Relaxed structures from a DFT study of a Si vacancy near the interface of SiO2 on 4H-SiC(11-20)

They can include metastable forms and reference structures, such as a clean host or a free molecule. Learned potentials proposed many of the starting structures, and made any amorphous part.

A periodic cell (C80H4O57Si105, charge +1, net moment 1 μB), relaxed in HSE06:
246
Lattice="10.6618 0 0 0 10.0772 0 0.455 0.5969 26.1351" pbc="T T T"
C 8.131 2.077 0.539
Si 2.846 0.129 0.646
C 2.858 2.046 0.611
Si 6.369 7.571 0.647
C 6.467 9.469 0.575
Si 8.166 0.178 0.699
Si 4.595 5.151 0.74
C 4.578 7.042 0.673
C 10.087 7.186 0.742
Si 1.05 2.606 0.778
Si 6.361 2.675 0.797
C 0.961 4.501 0.799
C 6.356 4.547 0.846
Si 9.947 5.316 0.801
C 1.124 9.479 0.775
Si 1.21 7.634 0.905
Si 5.5 0.083 2.102
Si 9.038 2.695 2.138
Si 0.186 0.151 2.242
Si 3.718 2.633 2.21
C 7.309 7.064 2.209
Si 9.093 7.73 2.228
C 3.737 9.579 2.241
C 9.058 9.618 2.219
C 0.138 2.031 2.275
C 5.493 1.955 2.294
C 3.714 4.524 2.263
C 9.048 4.585 2.29
Si 1.935 5.134 2.306
Si 7.266 5.156 2.335
Si 3.743 7.68 2.256
C 2.014 7.005 2.391
Si 8.206 0.175 3.719
C 8.126 2.038 3.727
Si 6.413 7.68 3.711
Si 2.892 0.179 3.805
C 2.807 2.057 3.758
Si 6.329 2.568 3.849
Si 1.023 2.673 3.807
C 6.347 4.499 3.847
C 1.035 4.556 3.836
Si 4.596 5.175 3.805
Si 9.93 5.201 3.82
C 4.647 7.117 3.786
C 9.943 7.106 3.789
Si 1.072 7.713 3.837
C 1.091 9.604 3.794
Si 0.14 0.176 5.309
C 0.12 2.062 5.329
Si 3.676 2.663 5.327
Si 9.01 2.691 5.308
C 3.704 4.564 5.331
C 9.013 4.585 5.33
Si 7.233 5.2 5.342
C 7.246 7.144 5.288
Si 9.034 7.728 5.313
Si 3.756 7.782 5.337
C 8.978 9.616 5.283
C 5.413 1.86 5.407
Si 1.934 5.214 5.354
C 1.967 7.131 5.358
C 3.869 9.714 5.372
C 5.247 0.322 5.687
C 6.201 9.725 6.726
Si 8.049 0.207 6.806
C 8.107 2.088 6.835
C 9.912 7.119 6.845
Si 6.316 7.796 6.815
C 1.006 9.628 6.847
Si 2.792 0.196 6.868
C 2.768 2.081 6.854
Si 1 2.705 6.875
Si 6.324 2.679 6.882
C 1.017 4.595 6.871
C 6.338 4.579 6.861
Si 4.572 5.218 6.87
Si 9.905 5.223 6.867
C 4.581 7.11 6.854
Si 1.032 7.741 6.873
C 7.223 7.152 8.344
C 8.958 9.643 8.341
Si 5.417 0.204 8.391
Si 10.753 0.195 8.382
C 5.433 2.09 8.415
C 10.763 2.088 8.404
Si 3.659 2.712 8.393
Si 8.992 2.714 8.391
C 3.675 4.598 8.395
C 9.002 4.605 8.386
Si 1.901 5.228 8.413
Si 7.226 5.239 8.39
C 1.906 7.122 8.401
Si 3.679 7.744 8.388
Si 9.004 7.755 8.374
C 3.655 9.632 8.395
C 2.762 2.081 9.907
C 8.097 2.09 9.919
Si 6.325 2.717 9.949
C 1.009 4.6 9.94
C 6.345 4.608 9.927
Si 4.568 5.229 9.934
Si 9.897 5.235 9.922
C 4.575 7.12 9.9
C 9.899 7.13 9.905
Si 1.009 7.753 9.931
Si 6.346 7.754 9.906
C 0.976 9.645 9.92
C 6.322 9.641 9.907
Si 2.757 10.266 9.927
Si 8.094 10.273 9.908
Si 0.99 2.712 9.956
Si 3.646 2.704 11.439
C 9.015 4.604 11.448
C 7.262 7.13 11.427
Si 3.684 7.737 11.43
C 8.982 9.647 11.437
C 5.423 2.093 11.479
C 10.75 2.104 11.508
Si 8.982 2.716 11.462
C 3.677 4.587 11.459
Si 1.91 5.234 11.478
Si 7.24 5.235 11.463
C 1.909 7.128 11.452
Si 9.03 7.761 11.451
C 3.652 9.627 11.453
Si 5.417 10.278 11.451
Si 10.755 10.283 11.471
C 2.712 2.059 12.911
C 4.632 7.06 12.891
Si 6.364 7.765 12.944
C 8.064 2.072 12.988
Si 6.31 2.712 13.036
C 1.062 4.646 13.043
C 6.36 4.596 13.01
Si 4.579 5.183 13.005
Si 9.932 5.256 12.964
C 9.935 7.138 12.988
Si 1.055 7.769 13.007
C 0.976 9.644 12.999
C 6.282 9.654 12.975
Si 2.742 10.257 12.989
Si 8.061 10.252 12.976
Si 0.995 2.748 13.062
Si 3.55 2.62 14.433
Si 8.958 2.755 14.438
Si 3.842 7.709 14.391
C 9.017 4.635 14.467
Si 7.267 5.327 14.488
C 2.06 7.233 14.521
C 7.243 7.186 14.488
Si 9.002 7.726 14.514
C 3.694 9.551 14.48
C 8.967 9.582 14.452
Si 10.676 10.241 14.504
C 5.338 2.068 14.558
C 10.703 2.062 14.587
C 3.706 4.523 14.585
Si 1.975 5.353 14.592
Si 5.424 10.248 14.569
H 8.47 9.958 15.353
H 2.858 2.107 15.631
O 4.744 7.294 15.723
O 6.412 5.035 15.846
O 0.942 5.087 15.814
O 9.682 6.948 15.834
O 0.541 9.481 15.848
O 3.039 9.504 15.785
O 6.183 9.493 15.816
O 5.459 2.715 15.853
Si 9.998 5.341 15.902
O 8.442 2.366 15.959
O 0.319 2.463 15.969
Si 4.974 4.301 15.985
Si 6.278 7.849 15.963
Si 1.769 8.432 15.953
Si 9.675 2.837 16.932
O 9.586 4.454 17.204
O 1.67 7.633 17.34
O 4.355 4.607 17.43
O 6.925 7.524 17.418
O 9.692 2.103 18.334
Si 1.741 7.797 18.942
Si 7.163 8.136 18.911
Si 4.551 4.262 18.986
O 8.613 8.871 18.973
O 3.321 8.019 19.223
O 5.859 9.068 19.164
O 4.05 2.775 19.276
O 0.641 8.923 19.338
O 6.11 4.337 19.377
O 3.679 10.412 19.642
O 1.401 6.483 19.834
Si 9.323 2.123 19.9
O 3.712 5.271 19.898
Si 4.405 9.019 19.863
Si 9.848 9.213 19.984
O 7.773 2.464 20.139
O 7.203 7.086 20.133
Si 3.32 1.745 20.248
O 1.74 2.039 20.257
O 9.693 0.666 20.438
Si 6.887 3.703 20.645
O 10.171 3.198 20.75
Si 2.454 5.707 20.797
Si 0.996 2.998 21.318
O 7.756 4.872 21.321
O 1.713 4.435 21.442
O 9.766 8.417 21.382
O 4.599 8.65 21.425
Si 7.197 6.357 21.571
O 3.754 1.788 21.804
O 5.849 3.244 21.776
O 3.038 6.607 22.017
O 5.686 6.371 22.165
Si 4.426 7.362 22.379
Si 5.036 2.2 22.668
O 8.147 6.997 22.715
O 1.036 2.301 22.795
Si 9.034 8.337 22.804
O 5.939 0.916 22.99
O 8.04 9.559 23.141
Si 7.231 0.638 23.907
O 4.424 7.869 23.917
O 8.125 1.99 23.958
O 10.176 8.255 23.965
O 4.572 2.865 24.061
O 10.076 3.751 24.093
Si 0.893 3.108 24.178
O 2.257 3.99 24.382
O 7.613 4.508 24.471
Si 8.68 3.268 24.764
Si 3.675 3.63 25.138
Si 3.99 8.314 25.387
Si 10.359 8.945 25.401
O 6.53 10.423 25.373
Si 7.791 5.738 25.53
O 7.462 7.351 25.471
O 3.919 9.951 25.525
O 9.215 10.083 25.532
O 4.349 5.054 25.562
O 1.026 9.919 25.565
O 0.799 2.417 25.651
O 9.396 5.606 25.715
O 2.507 7.709 25.727
H 6.026 2.82 25.786
H 1.937 5.495 26.06

A periodic cell (C80H4O57Si105, charge +2), relaxed in HSE06:
246
Lattice="10.6618 0 0 0 10.0772 0 0.455 0.5969 26.1351" pbc="T T T"
C 8.081 2.147 0.547
Si 2.754 0.186 0.604
C 2.799 2.105 0.583
C 6.4 9.544 0.643
Si 8.092 0.249 0.748
Si 4.552 5.222 0.715
C 4.527 7.109 0.657
Si 6.317 7.651 0.684
Si 0.996 2.666 0.757
Si 6.314 2.773 0.751
C 0.909 4.562 0.791
C 6.32 4.643 0.836
Si 9.9 5.388 0.799
C 10.017 7.257 0.771
C 1.033 9.545 0.766
Si 1.143 7.701 0.899
Si 5.387 0.202 2.141
Si 8.999 2.766 2.132
Si 0.084 0.206 2.241
C 5.435 2.069 2.233
Si 3.67 2.705 2.161
C 3.666 4.581 2.24
Si 3.696 7.729 2.233
C 3.643 9.64 2.182
C 0.092 2.088 2.264
C 9.002 4.658 2.286
Si 1.892 5.189 2.284
Si 7.225 5.261 2.327
C 7.232 7.171 2.278
Si 9.022 7.803 2.262
C 8.951 9.689 2.297
C 1.966 7.059 2.377
Si 2.78 0.219 3.694
C 2.762 2.088 3.721
C 8.12 2.122 3.729
Si 6.341 2.675 3.75
Si 8.059 0.251 3.818
Si 0.984 2.711 3.785
C 1.009 4.591 3.826
C 6.326 4.569 3.83
Si 4.564 5.207 3.77
Si 9.902 5.236 3.811
C 4.598 7.106 3.762
C 9.913 7.137 3.802
Si 1.039 7.737 3.829
Si 6.321 7.788 3.809
C 1.022 9.63 3.783
C 6.186 9.739 3.919
C 5.226 0.33 4.891
C 5.398 1.82 5.208
C 3.914 9.729 5.232
Si 0.134 0.189 5.32
C 0.115 2.074 5.326
Si 3.651 2.669 5.274
Si 9.007 2.705 5.288
C 3.702 4.564 5.31
C 9.01 4.594 5.34
Si 1.928 5.221 5.334
Si 7.233 5.201 5.336
C 1.971 7.142 5.346
C 7.246 7.144 5.329
Si 9.034 7.736 5.328
Si 3.758 7.769 5.279
C 8.974 9.625 5.326
Si 2.871 0.209 6.802
C 8.106 2.026 6.83
C 2.796 2.08 6.826
Si 6.33 2.596 6.813
C 6.343 4.513 6.836
Si 4.589 5.19 6.844
C 4.618 7.13 6.831
C 1.078 9.626 6.823
Si 1.014 2.7 6.86
C 1.036 4.587 6.863
Si 9.923 5.212 6.861
C 9.939 7.111 6.851
Si 1.063 7.734 6.867
Si 6.399 7.657 6.893
Si 8.185 10.23 6.895
C 3.74 9.596 8.33
C 5.473 2.016 8.363
C 10.796 2.059 8.393
Si 3.686 2.68 8.367
Si 9.02 2.674 8.394
C 3.711 4.57 8.379
C 9.034 4.56 8.38
Si 1.93 5.201 8.404
Si 7.257 5.153 8.389
C 1.946 7.098 8.392
C 7.284 7.074 8.392
Si 3.716 7.708 8.38
Si 9.067 7.702 8.401
C 9.05 9.594 8.396
Si 0.181 10.248 8.384
Si 5.49 10.222 8.448
C 2.807 2.047 9.886
C 8.138 2.045 9.919
Si 6.37 2.665 9.938
C 1.049 4.565 9.933
C 6.375 4.551 9.921
Si 4.601 5.188 9.929
Si 9.936 5.19 9.926
C 4.617 7.083 9.89
C 9.952 7.085 9.919
Si 1.061 7.715 9.936
Si 6.392 7.692 9.937
C 1.049 9.609 9.915
C 6.392 9.584 9.921
Si 2.824 10.237 9.913
Si 8.165 10.232 9.941
Si 1.028 2.68 9.951
Si 3.687 2.668 11.432
C 9.055 4.561 11.447
C 7.308 7.081 11.442
Si 3.727 7.695 11.432
C 3.706 9.587 11.435
C 5.464 2.047 11.462
C 10.795 2.066 11.5
Si 9.026 2.676 11.468
C 3.717 4.548 11.45
Si 1.95 5.196 11.479
Si 7.28 5.184 11.468
C 1.955 7.09 11.453
Si 9.079 7.715 11.467
C 9.04 9.603 11.453
Si 5.463 10.237 11.467
Si 10.814 10.246 11.475
C 2.756 2.02 12.897
C 4.674 7.02 12.89
C 8.105 2.031 12.984
Si 6.352 2.672 13.035
C 1.103 4.608 13.04
C 6.399 4.553 13.007
Si 4.619 5.143 13.006
Si 9.973 5.216 12.97
C 9.98 7.098 12.996
Si 1.099 7.729 13.016
Si 6.407 7.721 12.96
C 1.025 9.606 12.996
C 6.331 9.613 12.979
Si 2.788 10.219 12.985
Si 8.109 10.213 12.991
Si 1.039 2.711 13.062
Si 3.59 2.581 14.429
Si 8.999 2.72 14.438
Si 3.88 7.669 14.395
C 9.057 4.598 14.466
Si 7.308 5.287 14.494
C 7.284 7.146 14.497
C 2.099 7.194 14.527
Si 9.044 7.687 14.527
C 3.737 9.51 14.475
C 9.011 9.543 14.46
Si 10.719 10.208 14.504
C 5.376 2.027 14.555
C 10.744 2.027 14.584
C 3.745 4.483 14.577
Si 2.016 5.315 14.596
Si 5.465 10.208 14.578
H 8.522 9.921 15.366
H 2.884 2.061 15.615
O 4.782 7.252 15.72
O 5.485 2.676 15.848
O 0.981 5.043 15.812
O 6.449 4.989 15.843
O 9.725 6.908 15.838
O 0.585 9.456 15.844
O 3.08 9.467 15.778
O 6.225 9.451 15.817
O 8.474 2.326 15.949
Si 10.039 5.3 15.909
O 0.35 2.425 15.967
Si 5.006 4.265 15.988
Si 6.314 7.807 15.977
Si 1.805 8.4 15.963
Si 9.702 2.794 16.934
O 9.618 4.412 17.202
O 4.37 4.594 17.414
O 6.949 7.477 17.429
O 1.665 7.619 17.352
O 9.7 2.061 18.332
Si 7.146 8.114 18.924
Si 4.535 4.296 18.988
Si 1.695 7.805 18.958
O 8.577 8.878 18.987
O 5.825 9.024 19.131
O 3.26 8.071 19.249
O 3.965 2.843 19.299
O 6.093 4.343 19.38
O 0.583 8.915 19.351
O 3.744 10.463 19.625
O 1.366 6.479 19.832
Si 9.314 2.129 19.897
O 3.721 5.359 19.86
Si 4.389 9.034 19.862
Si 9.8 9.224 20.01
O 7.767 2.489 20.115
O 7.184 7.083 20.159
Si 3.293 1.758 20.252
O 1.7 1.978 20.267
O 9.658 0.678 20.463
Si 6.872 3.709 20.647
O 10.168 3.219 20.722
Si 2.447 5.718 20.777
Si 0.986 2.991 21.299
O 1.754 4.404 21.39
O 7.722 4.876 21.354
O 9.687 8.443 21.415
O 4.586 8.662 21.422
Si 7.156 6.36 21.601
O 3.707 1.805 21.812
O 5.832 3.221 21.761
O 3.002 6.62 22.01
O 5.64 6.373 22.182
Si 4.387 7.377 22.376
Si 4.986 2.224 22.673
O 0.993 2.336 22.795
O 8.08 7.021 22.757
Si 8.953 8.373 22.836
O 5.859 0.937 23.054
O 7.958 9.589 23.205
O 4.367 7.897 23.912
Si 7.159 0.684 23.962
O 8.051 2.039 23.98
O 4.516 2.944 24.036
O 10.096 8.299 23.996
O 10.017 3.799 24.072
Si 0.835 3.16 24.162
O 2.191 4.057 24.371
O 7.571 4.583 24.476
Si 8.626 3.327 24.757
Si 3.616 3.7 25.11
Si 3.924 8.369 25.366
Si 10.269 9 25.422
O 6.453 10.517 25.448
Si 7.761 5.827 25.521
O 7.449 7.449 25.515
O 3.826 10.006 25.487
O 0.739 2.475 25.639
O 4.296 5.118 25.55
O 0.938 9.969 25.56
O 9.132 10.14 25.587
H 5.992 2.943 25.724
O 9.364 5.675 25.703
O 2.443 7.766 25.729
H 1.881 5.556 26.049

A periodic cell (C160H8O114Si211, charge +2), relaxed in HSE06:
493
Lattice="10.6618 10.0772 0 -10.6618 10.0772 0 0.455 0.5969 26.1351" pbc="T T T"
C -2.546 12.168 0.538
C 8.119 12.172 0.545
Si -4.309 7.592 0.628
C -4.218 9.488 0.559
C 6.439 9.496 0.633
Si -7.843 10.218 0.639
Si 2.821 10.215 0.63
C -7.813 12.13 0.606
C 2.835 12.141 0.597
Si 4.583 5.166 0.741
C -6.098 7.06 0.665
C 4.565 7.053 0.675
C -0.586 7.201 0.731
Si 6.357 7.594 0.691
C 1.097 9.496 0.747
Si -2.52 10.271 0.687
Si 8.142 10.268 0.739
Si 4.584 15.246 0.728
Si 1.039 2.615 0.773
C 0.954 4.51 0.787
C -4.312 4.581 0.823
Si -0.72 5.332 0.785
C -9.559 9.492 0.785
Si 1.033 12.7 0.772
Si -4.311 12.772 0.797
Si 6.345 12.782 0.775
C 0.943 14.594 0.802
Si -0.733 15.411 0.812
C -0.6 17.277 0.763
Si 1.199 7.651 0.893
C -4.319 14.636 0.858
Si 1.185 17.726 0.91
Si -1.631 2.711 2.143
Si -5.192 10.184 2.073
Si -1.635 12.786 2.135
C -3.364 7.1 2.19
Si -6.933 7.691 2.248
Si -1.58 7.744 2.214
C -6.938 9.59 2.239
C -1.634 9.63 2.205
C 3.686 9.599 2.206
Si 0.152 10.236 2.217
Si 5.463 10.208 2.171
Si -6.957 12.722 2.2
Si 3.708 12.733 2.191
C 0.133 2.041 2.27
C 3.7 4.523 2.259
C -1.618 4.608 2.272
Si 1.923 5.141 2.296
Si -3.394 5.198 2.302
C 7.282 7.068 2.255
Si 3.735 7.692 2.259
C 9.044 9.639 2.258
Si -10.503 10.236 2.251
C -5.182 12.042 2.299
C 0.122 12.117 2.27
C 5.47 12.101 2.264
C 3.699 14.626 2.254
C -1.629 14.668 2.299
Si 1.923 15.227 2.301
Si -3.41 15.252 2.35
Si -1.6 17.828 2.256
C 1.998 7.013 2.381
C 2.004 17.096 2.391
Si -4.251 7.678 3.706
C 6.368 9.601 3.734
Si -2.459 10.255 3.717
C -2.543 12.114 3.735
C 2.797 12.129 3.742
C 8.14 12.158 3.725
Si 1.01 2.674 3.8
C -4.302 4.575 3.81
C 1.024 4.551 3.826
Si -0.742 5.204 3.808
Si 4.582 5.169 3.801
C -6.022 7.139 3.781
C -0.74 7.109 3.779
C 4.624 7.071 3.787
Si 1.05 7.704 3.825
Si 6.389 7.715 3.781
C -9.563 9.611 3.801
C 1.027 9.597 3.763
Si 2.809 10.235 3.751
Si -7.782 10.273 3.791
Si 8.139 10.261 3.771
C -7.862 12.139 3.752
Si -4.33 12.652 3.839
Si 6.357 12.748 3.783
Si 1.02 12.754 3.799
C 1.031 14.638 3.833
Si -0.737 15.282 3.822
Si 4.593 15.272 3.787
C -0.719 17.185 3.8
Si 1.065 17.798 3.839
C -4.326 14.559 3.864
C 0.128 2.06 5.331
Si -1.649 2.693 5.295
C 3.699 4.539 5.334
C -1.646 4.591 5.329
Si -3.422 5.211 5.33
Si 1.916 5.188 5.348
C 7.263 7.083 5.319
C -3.418 7.155 5.287
Si -1.629 7.726 5.31
Si 3.708 7.713 5.313
Si -6.901 7.763 5.341
C -1.694 9.614 5.284
C 3.691 9.604 5.291
C 9.029 9.619 5.306
Si -10.515 10.247 5.317
Si 0.132 10.247 5.298
Si 5.469 10.238 5.286
C 0.124 12.131 5.324
C 5.466 12.135 5.312
Si -7.006 12.731 5.316
Si -1.64 12.766 5.306
Si 3.689 12.758 5.29
C -1.64 14.646 5.336
C 3.701 14.658 5.317
Si 1.935 15.295 5.346
Si -1.627 17.803 5.324
C 1.93 7.085 5.351
C -6.736 9.72 5.362
C -5.258 11.886 5.426
Si -3.418 15.262 5.355
C 1.972 17.214 5.358
C -5.427 10.395 5.716
C -4.472 9.725 6.675
C -0.753 7.113 6.843
C 4.589 7.093 6.844
Si 6.363 7.722 6.847
Si -4.351 7.77 6.812
C -9.621 9.619 6.849
C 1.004 9.614 6.836
C 6.355 9.612 6.828
Si 2.794 10.245 6.83
Si -2.595 10.291 6.803
Si 8.131 10.25 6.842
C 2.793 12.141 6.825
C 8.125 12.147 6.835
C -2.539 12.159 6.839
Si 0.996 2.695 6.877
C -4.308 4.589 6.855
C 1.017 4.579 6.875
Si -0.756 5.216 6.863
Si 4.576 5.201 6.868
C -6.079 7.099 6.857
Si 1.029 7.724 6.866
Si -7.869 10.279 6.901
C -7.887 12.148 6.86
Si -4.313 12.743 6.896
Si 1.02 12.769 6.862
Si 6.349 12.766 6.851
C -4.32 14.626 6.87
C 1.031 14.661 6.867
Si -0.745 15.287 6.868
Si 4.579 15.28 6.86
C -0.733 17.183 6.854
Si 1.043 17.807 6.878
C -3.433 7.15 8.341
C -1.7 9.635 8.336
C 0.114 2.073 8.41
Si -1.661 2.7 8.387
C -1.652 4.594 8.385
C 3.682 4.585 8.398
Si -3.426 5.231 8.384
Si 1.907 5.216 8.411
C 1.914 7.109 8.394
C 7.252 7.098 8.376
Si -6.976 7.723 8.395
Si -1.651 7.745 8.371
Si 3.693 7.727 8.376
C -6.991 9.617 8.4
C 3.678 9.616 8.366
C 9.018 9.62 8.375
Si 5.458 10.249 8.371
Si -5.254 10.284 8.418
Si 0.104 10.258 8.371
Si 10.788 10.258 8.401
C 0.121 12.15 8.396
C 5.456 12.147 8.383
C -5.219 12.153 8.421
Si -6.997 12.785 8.399
Si -1.646 12.778 8.395
Si 3.678 12.764 8.373
C -1.641 14.66 8.391
C 3.688 14.655 8.387
Si -3.417 15.281 8.405
Si 1.915 15.287 8.41
C 1.919 17.184 8.405
Si -1.634 17.806 8.389
C -4.305 4.592 9.919
C 1.019 4.587 9.941
Si -0.756 5.222 9.919
Si 4.58 5.216 9.936
C -6.075 7.105 9.901
C -0.754 7.119 9.9
C 4.588 7.105 9.896
Si -4.306 7.736 9.906
Si 1.021 7.739 9.925
Si 6.364 7.732 9.913
C -9.658 9.628 9.935
C -4.324 9.626 9.895
C 0.991 9.63 9.909
C 6.343 9.622 9.906
Si 2.778 10.248 9.906
Si -7.891 10.253 9.944
Si -2.55 10.262 9.906
Si 8.118 10.254 9.916
C -7.887 12.143 9.911
C 2.781 12.14 9.893
C -2.55 12.153 9.919
C 8.112 12.15 9.918
Si 1.009 12.772 9.95
Si 6.339 12.774 9.931
C -4.307 14.662 9.938
C 1.025 14.659 9.94
Si -0.748 15.293 9.927
Si 4.58 15.286 9.928
C -0.742 17.187 9.919
Si 1.026 17.812 9.94
Si 1 2.701 9.959
Si -4.321 12.78 9.96
C -1.636 4.59 11.446
C -3.388 7.116 11.424
C 1.921 7.115 11.448
C 7.276 7.113 11.437
Si -6.964 7.719 11.435
Si -1.619 7.746 11.448
Si 3.697 7.722 11.425
C -1.666 9.633 11.432
C 3.667 9.612 11.44
C 8.999 9.63 11.448
Si 5.434 10.26 11.445
Si -7.003 12.77 11.444
Si 3.662 12.764 11.429
C 0.101 2.09 11.51
Si -1.668 2.701 11.461
C 3.688 4.572 11.461
Si -3.411 5.217 11.458
Si 1.921 5.221 11.478
C -6.992 9.611 11.458
Si -5.233 10.265 11.455
Si 0.11 10.268 11.463
Si 10.77 10.268 11.479
C -5.227 12.153 11.484
C 0.104 12.166 11.502
C 5.438 12.154 11.467
Si -1.664 12.778 11.464
C 3.691 14.646 11.455
C -1.633 14.664 11.452
Si -3.408 15.296 11.47
Si 1.925 15.293 11.479
C 1.925 17.188 11.459
Si -1.616 17.821 11.46
C -6.016 7.043 12.893
C 4.644 7.045 12.89
Si -4.284 7.747 12.944
Si 6.377 7.75 12.949
C -7.937 12.121 12.913
C 2.727 12.121 12.902
C -4.29 4.58 13.005
C 1.074 4.632 13.043
Si -0.719 5.241 12.963
Si 4.591 5.17 13.007
C -0.714 7.124 12.985
Si 1.068 7.754 13.003
C -4.363 9.638 12.971
C 0.99 9.63 12.992
C 6.295 9.64 12.975
Si -7.906 10.243 12.996
Si -2.585 10.238 12.973
Si 2.757 10.242 12.978
Si 8.074 10.237 12.982
C -2.584 12.134 12.986
C 8.076 12.134 12.987
Si -4.337 12.775 13.041
Si 6.323 12.773 13.028
C -4.29 14.657 13.015
C 1.075 14.707 13.044
Si 4.592 15.243 13.003
Si -0.716 15.318 12.968
C -0.712 17.2 12.996
Si 1.068 17.83 13.013
C 0.991 19.706 13.005
Si 1.008 2.735 13.064
Si 1.011 12.809 13.058
Si -1.692 2.742 14.437
Si -6.807 7.692 14.393
Si 3.853 7.696 14.389
C -1.681 9.567 14.447
Si -7.099 12.684 14.436
Si 3.562 12.681 14.426
Si -1.689 12.818 14.437
C -1.633 4.622 14.466
Si -3.383 5.311 14.486
C -3.405 7.171 14.486
C 2.071 7.219 14.52
C 7.255 7.173 14.494
Si -1.647 7.711 14.512
C -6.954 9.534 14.483
C 3.705 9.537 14.473
C 8.979 9.568 14.459
Si 0.027 10.227 14.498
Si 10.688 10.228 14.509
C -1.632 14.698 14.47
Si -3.382 15.39 14.494
C 2.073 17.295 14.527
Si -1.648 17.789 14.522
C 0.053 2.049 14.588
C 3.718 4.509 14.585
Si 1.987 5.341 14.593
Si -5.224 10.233 14.57
Si 5.435 10.234 14.567
C -5.311 12.13 14.561
C 0.055 12.125 14.584
C 5.35 12.13 14.552
C 3.719 14.584 14.581
Si 1.989 15.414 14.594
H -2.177 9.945 15.349
H 8.484 9.944 15.362
H -7.793 12.169 15.632
H 2.867 12.167 15.622
O -5.905 7.278 15.723
O 4.754 7.282 15.722
O -4.239 5.019 15.842
O 0.953 5.073 15.814
O -0.967 6.934 15.831
O -7.607 9.488 15.789
O -4.462 9.476 15.812
O 0.551 9.469 15.843
O 3.048 9.494 15.777
O 6.192 9.481 15.815
O 5.471 12.777 15.846
O 0.955 15.147 15.815
O -0.968 17.009 15.839
Si -0.652 5.327 15.902
O -5.196 12.777 15.855
O -4.238 15.095 15.85
Si -0.65 15.402 15.906
O 0.556 19.549 15.852
O 0.329 2.451 15.971
Si -4.371 7.832 15.963
Si 6.288 7.838 15.967
Si 1.779 8.42 15.951
O -2.209 12.426 15.956
O 8.451 12.431 15.958
O 0.33 12.524 15.968
Si -5.678 14.366 15.987
Si 4.985 14.362 15.982
Si 1.781 18.496 15.959
Si -0.979 2.824 16.933
Si -0.976 12.896 16.932
O -1.066 4.442 17.203
O -1.063 14.513 17.205
O 1.673 7.627 17.34
O 1.666 17.704 17.347
O 4.358 4.602 17.426
O -3.732 7.507 17.418
O 6.934 7.513 17.421
O 4.361 14.672 17.423
O -0.964 2.09 18.334
O -0.967 12.163 18.333
Si 1.732 7.799 18.942
Si -3.506 8.127 18.912
Si 7.165 8.13 18.916
Si 1.728 17.872 18.95
O -2.06 8.868 18.971
O 8.608 8.874 18.982
Si -6.11 14.347 18.987
Si 4.546 14.344 18.986
O -7.358 8.028 19.231
O 3.309 8.029 19.229
O -4.814 9.055 19.155
O 5.855 9.054 19.158
O 0.627 8.922 19.332
O -6.616 12.863 19.28
O 4.013 12.873 19.288
O -4.551 14.423 19.375
O 6.105 14.402 19.375
O 0.627 18.992 19.353
O -6.972 10.422 19.639
O 3.702 10.424 19.626
O 1.394 6.483 19.831
O 1.392 16.551 19.832
Si -1.338 2.123 19.901
O 3.713 5.286 19.889
Si -6.263 9.02 19.864
Si 4.405 9.021 19.862
Si -1.343 12.197 19.899
O 3.723 15.378 19.884
Si -0.826 9.211 19.983
Si -0.825 19.292 20.002
O -3.47 7.079 20.134
O 7.207 7.083 20.139
O -2.892 12.549 20.132
O 7.774 12.542 20.131
Si -7.345 11.827 20.247
O 1.735 2.037 20.252
Si 3.312 11.816 20.253
O 1.725 12.079 20.267
O -0.985 10.74 20.442
O 9.692 10.748 20.448
Si -3.777 13.787 20.643
Si 6.881 13.771 20.646
O -0.49 3.205 20.741
O -0.49 13.274 20.741
Si 2.453 5.712 20.793
Si 2.456 15.781 20.788
Si 0.995 3 21.313
O -2.923 4.868 21.328
Si 0.994 13.063 21.314
O -2.91 14.95 21.33
O 1.719 4.433 21.434
O -0.911 8.411 21.376
O -6.07 8.651 21.425
O 4.596 8.655 21.424
O 1.733 14.49 21.418
O -0.921 18.505 21.403
Si -3.482 6.354 21.575
Si -3.472 16.435 21.581
O -6.92 11.873 21.805
O 3.744 11.851 21.807
O -4.824 13.328 21.765
O 5.842 13.299 21.767
O 3.031 6.614 22.013
O 3.025 16.683 22.014
O -4.993 6.37 22.169
O 5.674 6.37 22.16
Si -6.251 7.363 22.379
Si 4.42 7.367 22.38
O -2.537 7.005 22.716
Si -5.636 12.288 22.664
Si 5.021 12.273 22.676
O -2.533 17.078 22.731
O 1.03 2.306 22.79
Si -1.646 8.343 22.798
O 1.021 12.386 22.799
Si -1.654 18.425 22.827
O -4.731 11.004 22.977
O 5.914 10.994 23.031
O -2.633 9.574 23.13
O 8.007 9.561 23.172
O -6.262 7.876 23.915
O 4.42 7.87 23.917
Si -3.442 10.731 23.898
O -0.507 8.26 23.958
Si 7.208 10.72 23.952
O -2.556 12.087 23.958
O 8.106 12.071 23.969
O 4.544 12.971 24.045
O -0.513 18.344 23.986
O -0.595 3.75 24.092
O -6.094 12.953 24.058
O -0.608 13.847 24.08
Si 0.885 3.112 24.174
Si 0.87 13.204 24.175
O 2.25 3.996 24.374
O 2.23 14.092 24.377
O -3.047 4.523 24.458
O -3.07 14.609 24.482
Si -1.992 3.272 24.77
Si -2 13.369 24.761
Si 3.667 3.641 25.133
Si 3.651 13.728 25.13
Si -6.696 8.325 25.384
Si 3.983 8.327 25.384
Si -0.324 8.955 25.39
O -4.157 10.441 25.36
O 6.509 10.447 25.421
Si -0.339 19.035 25.425
Si -2.876 5.761 25.508
O -3.207 7.379 25.455
O 7.459 7.376 25.507
O 0.998 9.933 25.54
O -6.765 9.963 25.523
O 3.894 9.963 25.504
O -1.474 10.09 25.525
Si -2.884 15.839 25.546
O 0.798 2.42 25.646
O 4.342 5.062 25.562
O 9.179 10.093 25.562
O 0.77 12.517 25.648
O 4.328 15.152 25.554
O 0.995 20.004 25.578
O -1.271 5.633 25.696
O 2.496 7.721 25.718
H 6.028 12.946 25.744
O -1.279 15.69 25.723
O 2.485 17.8 25.731
H -4.656 12.907 25.797
H 1.936 5.504 26.052
H 1.915 15.59 26.061
